Relaxed structures from a DFT study of one W atom on free-standing monolayer h-BN with a 21.8° tilt boundary of pentagons and heptagons, with B-B bonds

They can include metastable forms and reference structures, such as a clean host or a free molecule. Learned potentials proposed many of the starting structures, and made any amorphous part.

A slab (B48N48W), relaxed in r2SCAN+rVV10:
97
Lattice="13.252 0 0 0 19.331 0 0 0 14" pbc="T T F"
N 3.42 9.668 4.876
N 10.045 9.668 4.872
B 4.281 8.559 4.986
B 10.907 8.559 4.977
N 5.653 8.952 5.041
N 12.28 8.951 5.024
N 12.28 10.382 5.035
B 4.281 10.775 5.003
B 10.907 10.775 4.995
B 2.021 9.667 5.102
B 8.648 9.666 5.112
N 5.653 10.381 5.052
N 3.79 7.262 5.174
N 10.416 7.264 5.171
B 0.046 7.972 5.215
B 6.671 7.976 5.236
N 1.455 8.296 5.227
N 8.081 8.299 5.245
N 1.455 11.036 5.246
B 0.046 11.359 5.238
N 3.79 12.068 5.209
N 10.416 12.067 5.208
B 2.363 7.128 5.299
B 8.989 7.135 5.315
N 8.081 11.032 5.264
B 6.671 11.355 5.26
B 2.363 12.202 5.332
B 8.989 12.195 5.349
B 4.764 6.244 5.421
B 11.391 6.244 5.409
N 6.176 6.594 5.4
N 12.805 6.588 5.373
N 6.176 12.735 5.439
N 12.805 12.742 5.411
N 1.895 5.781 5.537
B 4.764 13.085 5.463
B 11.391 13.085 5.451
B 0.483 5.502 5.582
B 7.107 5.514 5.626
N 8.519 5.793 5.571
N 1.895 13.547 5.579
N 8.52 13.534 5.617
B 0.484 13.827 5.624
N 4.282 4.919 5.709
N 10.91 4.923 5.709
B 7.107 13.813 5.671
N 0.016 4.151 5.844
B 2.848 4.709 5.772
B 9.474 4.723 5.793
N 4.283 14.408 5.756
N 10.911 14.405 5.758
B 2.848 14.619 5.817
B 9.474 14.604 5.843
B 11.861 3.855 5.942
N 6.637 4.169 5.904
N 0.017 15.178 5.887
B 5.229 3.853 5.956
N 6.637 15.159 5.95
B 5.23 15.475 5.999
B 11.862 15.473 5.985
N 2.372 3.399 6.133
B 0.952 3.1 6.166
B 7.572 3.12 6.207
N 8.995 3.417 6.154
N 2.372 15.93 6.176
N 8.995 15.911 6.202
B 0.952 16.23 6.204
N 4.764 2.517 6.268
N 11.397 2.527 6.283
B 7.573 16.208 6.25
N 4.765 16.814 6.301
N 11.397 16.803 6.319
B 5.674 1.39 6.502
B 12.314 1.405 6.54
N 7.088 1.776 6.537
B 3.341 2.382 6.479
B 9.97 2.403 6.471
B 3.341 16.949 6.513
B 9.971 16.928 6.509
B 5.675 17.942 6.522
N 0.472 1.777 6.58
N 0.473 17.557 6.606
N 7.089 17.556 6.566
B 12.315 17.928 6.561
N 5.114 0.002 6.684
N 11.762 0.002 6.725
B 10.315 0.003 6.942
B 8.085 0.832 6.906
B 8.086 18.505 6.921
B 3.679 0.003 7.011
N 9.486 1.183 6.973
N 9.486 18.155 6.996
N 2.874 1.198 7.091
N 2.875 18.14 7.113
B 1.444 1.021 7.354
B 1.444 18.319 7.376
W 0.8 0.02 9.127

A slab (B48N48W, net moment 4 μB), relaxed in r2SCAN+rVV10:
97
Lattice="13.252 0 0 0 19.331 0 0 0 14" pbc="T T F"
N 3.394 9.665 4.816
N 10.021 9.665 4.815
B 4.257 8.558 4.947
B 10.883 8.558 4.948
B 4.257 10.772 4.941
B 10.884 10.772 4.94
N 5.63 8.95 4.993
N 12.256 8.951 4.995
N 5.63 10.38 4.989
N 12.256 10.38 4.99
B 2 9.665 5.074
B 8.626 9.665 5.073
N 3.765 7.269 5.178
N 10.391 7.27 5.18
B 0.022 7.981 5.224
B 6.647 7.982 5.224
N 1.431 8.303 5.231
N 8.057 8.304 5.232
N 1.431 11.028 5.224
N 8.057 11.028 5.223
B 6.647 11.349 5.215
B 0.022 11.35 5.214
N 3.765 12.062 5.165
N 10.391 12.062 5.164
B 2.34 7.141 5.325
B 8.966 7.144 5.328
B 2.34 12.19 5.312
B 8.966 12.188 5.313
N 6.153 6.606 5.422
N 12.779 6.605 5.42
N 6.153 12.726 5.407
N 12.779 12.727 5.403
B 4.74 13.074 5.438
B 11.367 13.072 5.436
B 4.74 6.258 5.454
B 11.367 6.26 5.454
N 1.871 5.805 5.606
N 8.496 5.809 5.614
N 1.871 13.527 5.589
N 8.496 13.523 5.595
B 0.459 13.803 5.645
B 0.459 5.529 5.662
B 7.084 5.532 5.671
B 7.084 13.8 5.653
B 2.824 4.737 5.847
N 4.259 4.942 5.777
N 10.885 4.945 5.779
N 4.259 14.391 5.759
N 10.885 14.388 5.759
B 2.824 14.595 5.829
B 9.45 14.589 5.834
B 9.45 4.743 5.853
N 6.616 15.141 5.946
N 13.242 15.145 5.932
B 5.21 3.879 6.023
B 11.836 3.881 6.019
N 6.616 4.191 5.964
N 13.242 4.187 5.95
B 5.21 15.453 6.006
B 11.836 15.451 6.002
B 0.923 3.133 6.244
N 2.345 3.429 6.204
N 8.971 3.437 6.212
N 2.345 15.903 6.187
N 8.971 15.896 6.194
B 0.923 16.199 6.229
B 7.55 16.193 6.241
N 4.748 2.541 6.327
N 11.37 2.545 6.327
B 7.55 3.139 6.257
N 4.748 16.79 6.315
N 11.37 16.787 6.313
B 5.66 1.403 6.52
B 12.28 1.409 6.522
B 3.321 2.409 6.505
B 9.944 2.415 6.504
B 3.321 16.922 6.492
B 9.944 16.916 6.49
N 0.436 17.543 6.547
N 7.069 17.542 6.548
B 5.659 17.928 6.513
B 12.28 17.922 6.514
N 0.436 1.788 6.557
N 7.069 1.789 6.558
N 5.114 -0.001 6.661
N 11.732 -0.001 6.669
B 3.676 -0.001 6.909
B 10.291 -0.001 6.901
B 8.063 0.829 6.893
B 8.063 18.5 6.888
B 1.432 0.836 6.961
N 2.846 1.174 6.978
N 9.462 1.176 6.959
N 2.846 18.154 6.971
N 9.462 18.152 6.951
B 1.432 18.493 6.956
W 0.788 19.323 9.185

A slab (B48N48W), relaxed in r2SCAN+rVV10:
97
Lattice="13.252 0 0 0 19.331 0 0 0 14" pbc="T T F"
W 1.183 19.314 5.76
N 3.391 9.67 6.079
N 10.017 9.67 6.074
B 4.254 8.562 6.2
B 10.88 8.562 6.196
N 12.253 8.954 6.249
B 4.254 10.775 6.226
B 10.88 10.775 6.22
N 5.627 8.953 6.253
B 1.998 9.667 6.348
B 8.623 9.667 6.344
N 5.627 10.382 6.269
N 12.253 10.382 6.264
N 3.762 7.272 6.429
N 10.388 7.272 6.425
B 0.018 7.987 6.484
B 6.644 7.985 6.483
N 1.428 8.307 6.496
N 8.054 8.306 6.493
N 1.428 11.025 6.523
N 8.054 11.026 6.519
B 0.018 11.345 6.515
B 6.644 11.347 6.515
N 3.762 12.059 6.48
N 10.388 12.059 6.474
B 2.337 7.147 6.586
B 8.963 7.146 6.581
B 2.337 12.183 6.634
B 8.963 12.184 6.627
B 4.737 6.264 6.712
B 11.363 6.265 6.71
N 6.15 6.609 6.678
N 12.775 6.612 6.68
N 6.15 12.719 6.732
N 12.775 12.717 6.734
B 4.737 13.064 6.771
B 11.363 13.063 6.768
B 0.455 5.542 6.938
B 7.081 5.537 6.929
N 1.867 5.815 6.879
N 8.493 5.813 6.869
N 1.867 13.512 6.94
N 8.493 13.514 6.93
N 4.257 4.951 7.048
N 10.881 4.952 7.043
B 0.455 13.785 6.998
B 7.081 13.79 6.99
B 9.446 4.749 7.114
B 2.821 4.751 7.124
N 4.257 14.375 7.113
N 10.881 14.374 7.11
N 6.613 4.198 7.229
N 13.236 4.206 7.242
B 2.821 14.576 7.188
B 9.446 14.578 7.179
B 5.208 3.889 7.297
B 11.831 3.892 7.299
N 6.613 15.128 7.291
N 13.236 15.121 7.304
B 5.208 15.438 7.356
B 11.831 15.435 7.359
B 7.546 3.145 7.521
B 0.919 3.157 7.534
N 2.342 3.447 7.49
N 8.967 3.443 7.475
N 2.342 15.882 7.549
N 8.967 15.884 7.536
N 4.747 2.553 7.611
N 11.365 2.555 7.608
B 0.919 16.172 7.587
B 7.546 16.183 7.576
N 4.747 16.777 7.657
N 11.365 16.775 7.656
B 5.657 1.41 7.798
B 12.27 1.416 7.8
N 0.427 1.808 7.83
N 7.065 1.795 7.826
B 3.32 2.424 7.775
B 9.938 2.422 7.769
B 3.32 16.909 7.819
B 9.938 16.91 7.817
B 5.657 17.923 7.825
B 12.27 17.917 7.827
N 5.114 0.002 7.945
N 0.427 17.525 7.864
N 7.065 17.538 7.861
N 11.729 0.002 7.952
B 1.439 0.828 8.099
B 1.439 18.51 8.115
B 3.675 0.004 8.165
B 10.286 0.004 8.172
B 8.058 0.834 8.155
N 2.842 1.178 8.206
N 9.456 1.181 8.213
N 2.842 18.162 8.23
N 9.456 18.159 8.24
B 8.058 18.505 8.173

A slab (B48N48W, net moment 2 μB), relaxed in r2SCAN+rVV10:
97
Lattice="13.252 0 0 0 19.331 0 0 0 14" pbc="T T F"
W 7.85 19.312 5.762
N 3.432 9.657 6.076
N 10.058 9.657 6.082
B 4.295 8.55 6.205
B 10.921 8.55 6.21
B 4.295 10.763 6.216
B 10.921 10.763 6.221
N 5.668 8.942 6.256
N 12.294 8.942 6.26
B 2.038 9.656 6.346
N 5.668 10.37 6.263
N 12.294 10.371 6.267
N 3.803 7.262 6.441
N 10.429 7.261 6.446
B 8.665 9.656 6.35
B 0.059 7.974 6.495
B 6.685 7.976 6.495
N 1.469 8.296 6.503
N 8.095 8.296 6.506
N 1.469 11.015 6.514
N 8.095 11.014 6.519
B 0.059 11.336 6.509
B 6.685 11.335 6.51
N 3.803 12.049 6.463
N 10.429 12.049 6.469
B 2.378 7.136 6.597
B 9.004 7.137 6.602
B 2.378 12.174 6.617
B 9.004 12.173 6.624
B 4.778 6.256 6.729
B 11.405 6.254 6.732
N 6.19 6.602 6.698
N 12.817 6.6 6.696
N 6.19 12.707 6.722
N 12.817 12.71 6.72
B 4.778 13.053 6.755
B 11.405 13.055 6.758
B 0.496 5.528 6.95
N 1.908 5.804 6.89
N 8.535 5.806 6.899
N 1.908 13.505 6.917
N 8.535 13.502 6.927
B 7.122 5.533 6.958
B 0.496 13.781 6.976
B 7.122 13.775 6.985
B 2.861 4.74 7.136
B 9.488 4.741 7.145
N 4.296 4.943 7.065
N 10.924 4.942 7.069
N 4.296 14.365 7.095
N 10.924 14.366 7.099
B 2.861 14.569 7.164
B 9.488 14.567 7.175
B 5.246 3.883 7.319
B 11.876 3.88 7.318
N 0.028 4.189 7.25
N 6.651 4.196 7.263
N 0.028 15.119 7.278
N 6.651 15.112 7.291
B 5.246 15.426 7.346
B 11.876 15.429 7.344
B 0.962 3.136 7.541
N 2.382 3.434 7.496
N 9.01 3.437 7.509
N 2.382 15.875 7.524
N 9.01 15.872 7.538
N 4.78 2.545 7.625
N 11.414 2.543 7.628
B 7.587 3.147 7.552
B 0.962 16.174 7.565
B 7.587 16.162 7.578
N 4.78 16.764 7.647
N 11.414 16.767 7.649
B 5.685 1.405 7.812
B 12.324 1.399 7.81
N 0.48 1.784 7.84
N 7.095 1.797 7.843
B 3.353 2.411 7.787
B 9.988 2.413 7.79
B 3.353 16.899 7.808
B 9.988 16.897 7.813
B 5.686 17.906 7.824
B 12.324 17.912 7.823
N 0.48 17.527 7.856
N 7.095 17.514 7.86
N 5.144 19.322 7.956
N 11.782 19.322 7.951
B 8.107 0.815 8.107
B 8.107 18.498 8.116
B 1.474 0.821 8.165
N 2.872 1.168 8.225
N 9.509 1.165 8.216
N 2.872 18.146 8.238
N 9.509 18.148 8.229
B 1.474 18.492 8.173
B 3.702 19.322 8.177
B 10.343 19.322 8.171

A slab (B48N48W, net moment 4 μB), relaxed in r2SCAN+rVV10:
97
Lattice="13.252 0 0 0 19.331 0 0 0 14" pbc="T T F"
W 1.19 0 5.764
N 3.39 9.666 6.082
N 10.016 9.666 6.078
B 4.253 8.559 6.217
B 10.879 8.559 6.211
B 4.253 10.772 6.215
B 10.879 10.772 6.213
N 5.626 8.951 6.264
N 12.252 8.951 6.26
B 8.622 9.665 6.347
N 5.626 10.38 6.263
N 12.252 10.38 6.261
B 1.997 9.666 6.351
N 3.761 7.272 6.459
N 10.387 7.272 6.453
B 0.017 7.986 6.503
B 6.643 7.985 6.503
N 1.427 8.306 6.513
N 8.053 8.306 6.509
N 1.427 11.025 6.512
N 8.053 11.025 6.51
B 0.017 11.345 6.504
B 6.643 11.347 6.503
N 3.761 12.06 6.457
N 10.387 12.059 6.456
B 2.336 7.148 6.614
B 8.962 7.147 6.608
B 2.336 12.184 6.613
B 8.962 12.184 6.61
B 4.736 6.265 6.746
B 11.362 6.267 6.745
N 6.149 6.611 6.709
N 12.774 6.613 6.712
N 6.149 12.721 6.709
N 12.774 12.718 6.713
B 4.736 13.066 6.745
B 11.362 13.064 6.746
N 1.866 5.817 6.915
N 8.492 5.815 6.905
N 1.866 13.514 6.914
N 8.492 13.516 6.907
B 0.454 5.544 6.974
B 7.08 5.539 6.965
B 0.454 13.787 6.974
B 7.08 13.792 6.965
N 4.256 4.953 7.085
N 10.88 4.955 7.083
N 4.256 14.378 7.085
N 10.88 14.376 7.085
B 2.82 4.753 7.161
B 9.445 4.751 7.153
B 2.82 14.578 7.16
B 9.445 14.579 7.155
B 5.208 3.891 7.332
B 11.83 3.894 7.337
N 6.612 4.201 7.266
N 13.235 4.208 7.281
N 6.612 15.13 7.266
N 13.235 15.123 7.282
B 5.208 15.44 7.332
B 11.83 15.437 7.338
N 2.341 3.448 7.526
N 8.966 3.445 7.513
N 2.341 15.883 7.525
N 8.966 15.886 7.514
N 4.746 2.554 7.64
N 11.364 2.556 7.64
B 7.546 3.147 7.555
B 0.918 3.159 7.569
B 0.918 16.173 7.569
B 7.546 16.184 7.556
N 4.746 16.777 7.64
N 11.364 16.775 7.641
B 5.656 1.409 7.818
B 12.269 1.415 7.822
B 3.32 2.424 7.804
B 9.937 2.422 7.801
B 3.32 16.908 7.803
B 9.937 16.909 7.802
B 5.656 17.922 7.818
B 12.269 17.916 7.822
N 0.426 1.808 7.856
N 7.064 1.795 7.851
N 0.426 17.524 7.855
N 7.064 17.537 7.851
N 5.114 0 7.952
N 11.728 0 7.959
B 1.439 0.824 8.112
B 1.439 18.507 8.112
B 3.675 0 8.173
B 10.286 0 8.181
B 8.057 0.83 8.172
N 2.841 1.174 8.225
N 9.455 1.177 8.235
N 2.841 18.157 8.225
N 9.455 18.154 8.236
B 8.057 18.501 8.172

A slab (B48N48W, net moment 4 μB), relaxed in r2SCAN+rVV10:
97
Lattice="13.252 0 0 0 19.331 0 0 0 14" pbc="T T F"
N 10.021 9.687 5.019
N 3.407 9.683 5.102
B 4.263 8.573 5.24
B 10.883 8.578 5.159
N 12.26 8.964 5.216
N 12.267 10.395 5.229
B 4.273 10.79 5.244
B 10.891 10.788 5.178
N 5.636 8.966 5.292
B 8.635 9.685 5.34
N 5.645 10.396 5.295
N 10.384 7.298 5.431
B 2.014 9.678 5.375
N 3.765 7.285 5.483
B 0.023 8.007 5.511
B 6.649 7.997 5.525
N 1.435 8.324 5.536
N 8.059 8.327 5.515
B 0.037 11.341 5.546
N 3.789 12.076 5.505
N 10.404 12.066 5.478
B 2.341 7.163 5.648
B 8.961 7.168 5.615
N 1.449 11.031 5.559
N 8.074 11.043 5.55
B 6.664 11.361 5.554
N 6.146 6.622 5.733
B 2.366 12.185 5.696
B 8.984 12.198 5.684
B 4.734 6.272 5.769
B 11.357 6.317 5.789
N 12.776 6.645 5.76
N 6.179 12.735 5.788
N 12.8 12.696 5.841
B 4.768 13.075 5.828
N 8.483 5.843 5.948
B 11.382 13.026 5.876
B 7.071 5.55 6
N 1.869 5.838 5.974
N 4.25 4.957 6.107
B 0.455 5.584 6.072
N 1.905 13.492 6.09
N 8.52 13.515 6.07
B 7.108 13.798 6.102
B 2.816 4.761 6.21
N 10.865 5.039 6.208
B 0.491 13.724 6.225
N 4.298 14.375 6.221
N 6.598 4.206 6.3
B 9.432 4.801 6.261
B 5.191 3.884 6.356
N 10.899 14.284 6.358
B 2.869 14.547 6.376
B 9.471 14.55 6.432
N 6.65 15.138 6.427
N 13.233 4.277 6.473
B 5.242 15.446 6.494
B 7.53 3.163 6.627
N 2.336 3.458 6.586
B 11.816 4.029 6.571
N 4.725 2.539 6.659
N 8.943 3.502 6.659
B 3.29 2.392 6.807
B 0.918 3.209 6.75
N 0.027 14.988 6.752
B 11.851 15.227 6.849
B 7.585 16.177 6.788
N 4.781 16.778 6.834
B 5.646 1.402 6.861
N 7.057 1.796 6.9
N 2.408 15.811 6.876
N 9.001 15.856 6.87
N 11.328 2.767 7.032
N 7.121 17.545 7.042
B 5.697 17.931 6.974
N 5.121 19.328 7.041
B 9.908 2.525 7.075
B 1.005 15.999 7.106
B 3.36 16.895 7.111
N 2.799 1.124 7.186
N 0.419 1.895 7.164
B 1.379 0.806 7.297
B 8.054 0.849 7.276
B 3.669 19.308 7.277
B 12.241 1.711 7.36
B 9.968 16.829 7.353
B 8.125 18.512 7.361
N 9.422 1.249 7.456
N 11.353 16.423 7.46
N 0.507 17.261 7.644
N 2.89 18.139 7.568
N 9.54 18.18 7.606
B 10.289 0.125 7.703
B 1.456 18.463 7.694
N 11.704 0.457 7.887
B 12.352 17.242 8.001
W 12.998 18.848 8.981

A slab (B48N48W), relaxed in r2SCAN+rVV10:
97
Lattice="13.252 0 0 0 19.331 0 0 0 14" pbc="T T F"
N 10.022 9.624 5.737
N 3.403 9.63 5.768
N 12.269 10.341 5.922
N 5.645 10.351 5.945
B 4.272 10.74 5.888
B 10.894 10.732 5.855
B 4.263 8.529 5.954
B 10.882 8.529 5.97
N 5.638 8.921 5.988
N 12.26 8.915 5.997
B 2.018 9.635 6.088
B 8.639 9.644 6.07
N 10.407 12.014 6.131
N 8.074 11.002 6.214
B 0.037 11.289 6.235
B 6.664 11.318 6.199
N 3.788 12.026 6.154
W 12.931 0.026 6.292
N 3.763 7.26 6.282
B 6.648 7.979 6.321
N 1.437 8.299 6.33
N 8.057 8.307 6.335
N 1.45 10.981 6.254
B 8.985 12.155 6.312
N 10.383 7.284 6.37
B 0.023 7.989 6.362
B 2.368 12.13 6.373
N 6.179 12.693 6.407
B 2.342 7.152 6.491
N 12.8 12.642 6.504
B 4.769 13.026 6.465
B 11.384 12.979 6.524
B 4.736 6.275 6.637
N 6.148 6.621 6.604
B 8.96 7.169 6.551
N 8.519 13.485 6.632
N 12.772 6.661 6.741
B 7.109 13.768 6.675
B 11.353 6.343 6.827
N 1.909 13.429 6.77
N 1.868 5.858 6.914
B 0.491 13.676 6.861
N 4.301 14.324 6.865
N 10.899 14.26 6.939
B 9.473 14.539 6.914
N 4.251 4.98 7.036
B 7.071 5.579 6.974
N 8.48 5.877 6.984
B 2.874 14.484 7.033
N 6.648 15.113 6.972
B 0.456 5.619 7.081
B 5.243 15.407 7.091
B 2.82 4.795 7.16
B 11.861 15.276 7.244
N 9.005 15.879 7.193
B 7.584 16.184 7.214
B 5.195 3.915 7.293
N 6.597 4.245 7.293
N 0.027 14.972 7.268
B 12.448 17.583 7.315
B 9.424 4.86 7.386
N 10.86 5.11 7.368
N 11.399 16.62 7.413
N 4.779 16.745 7.418
B 9.993 16.912 7.418
N 4.728 2.563 7.534
N 2.34 3.498 7.548
N 13.234 4.334 7.547
N 2.412 15.759 7.485
N 7.105 17.551 7.474
B 5.683 17.913 7.536
B 7.523 3.207 7.648
B 0.994 15.995 7.591
B 3.352 16.85 7.629
B 5.648 1.416 7.668
B 3.297 2.423 7.672
B 0.924 3.257 7.724
B 11.813 4.096 7.717
N 9.532 18.227 7.698
B 8.113 18.531 7.739
N 5.114 19.321 7.691
N 7.046 1.825 7.805
N 8.93 3.562 7.78
N 11.711 0.351 7.887
N 2.801 1.131 7.917
N 0.506 17.321 7.883
N 2.846 18.128 7.937
B 3.661 19.305 7.861
B 10.3 0.106 7.975
B 1.388 0.816 7.977
B 8.057 0.845 8.019
N 0.42 1.908 7.998
B 1.429 18.415 7.96
B 12.22 1.691 8.089
B 9.899 2.552 8.105
N 11.324 2.815 8.13
N 9.426 1.224 8.263

A slab (B48N48W, net moment 2 μB), relaxed in r2SCAN+rVV10:
97
Lattice="13.252 0 0 0 19.331 0 0 0 14" pbc="T T F"
W 1.213 0.015 5.761
N 3.411 9.672 6.083
N 10.037 9.672 6.076
B 4.274 8.566 6.224
B 10.9 8.566 6.217
B 4.274 10.78 6.209
B 10.9 10.779 6.204
N 5.647 8.959 6.269
N 12.273 8.959 6.263
B 8.644 9.673 6.346
N 5.647 10.387 6.259
N 12.273 10.387 6.255
B 2.018 9.674 6.351
N 3.783 12.068 6.444
N 10.408 12.068 6.439
N 3.782 7.281 6.473
N 10.408 7.281 6.465
B 0.038 7.995 6.512
B 6.665 7.993 6.511
N 1.448 8.315 6.521
N 8.075 8.314 6.515
N 1.448 11.034 6.505
N 8.075 11.034 6.502
B 0.038 11.354 6.494
B 6.665 11.355 6.494
B 2.357 7.157 6.628
B 8.983 7.156 6.619
B 2.357 12.193 6.6
B 8.983 12.193 6.595
N 6.17 6.62 6.724
N 12.796 6.623 6.725
N 6.17 12.73 6.694
N 12.795 12.728 6.695
B 4.758 13.075 6.729
B 11.383 13.074 6.726
B 4.758 6.275 6.763
B 11.383 6.276 6.758
N 1.888 5.828 6.932
N 8.514 5.825 6.92
N 1.888 13.524 6.896
N 8.514 13.526 6.887
B 7.102 13.802 6.947
B 7.102 5.549 6.98
B 0.475 5.554 6.989
B 0.475 13.797 6.954
N 4.277 4.964 7.104
N 10.902 4.965 7.097
N 4.277 14.388 7.066
N 10.902 14.387 7.061
B 2.841 14.589 7.142
B 9.466 14.59 7.132
B 2.841 4.763 7.18
B 9.466 4.761 7.167
N 6.634 15.14 7.248
B 5.229 3.901 7.349
B 11.852 3.904 7.349
N 0.005 4.218 7.295
N 6.634 4.211 7.282
N 0.005 15.134 7.259
B 5.229 15.45 7.315
B 11.852 15.447 7.315
N 2.363 3.458 7.543
N 8.987 3.455 7.526
N 2.363 15.893 7.506
N 8.987 15.896 7.493
B 0.94 16.183 7.549
B 7.567 16.194 7.539
N 11.386 2.565 7.648
B 0.94 3.168 7.582
B 7.567 3.156 7.568
N 4.768 16.787 7.626
N 11.386 16.785 7.621
N 4.767 2.563 7.654
B 5.677 1.417 7.826
B 12.291 1.424 7.825
B 3.341 2.432 7.817
B 9.959 2.43 7.81
B 3.341 16.916 7.789
B 9.959 16.918 7.784
N 0.448 17.533 7.84
N 7.085 17.545 7.839
B 5.677 17.931 7.81
B 12.291 17.925 7.809
N 0.448 1.816 7.862
N 7.085 1.803 7.859
N 5.135 0.008 7.952
N 11.749 0.008 7.954
B 1.46 0.831 8.117
B 1.459 18.514 8.107
B 3.695 0.007 8.172
B 10.307 0.007 8.176
B 8.079 0.837 8.174
N 2.862 1.181 8.231
N 9.477 1.183 8.239
N 2.862 18.164 8.216
N 9.477 18.161 8.224
B 8.079 18.508 8.164
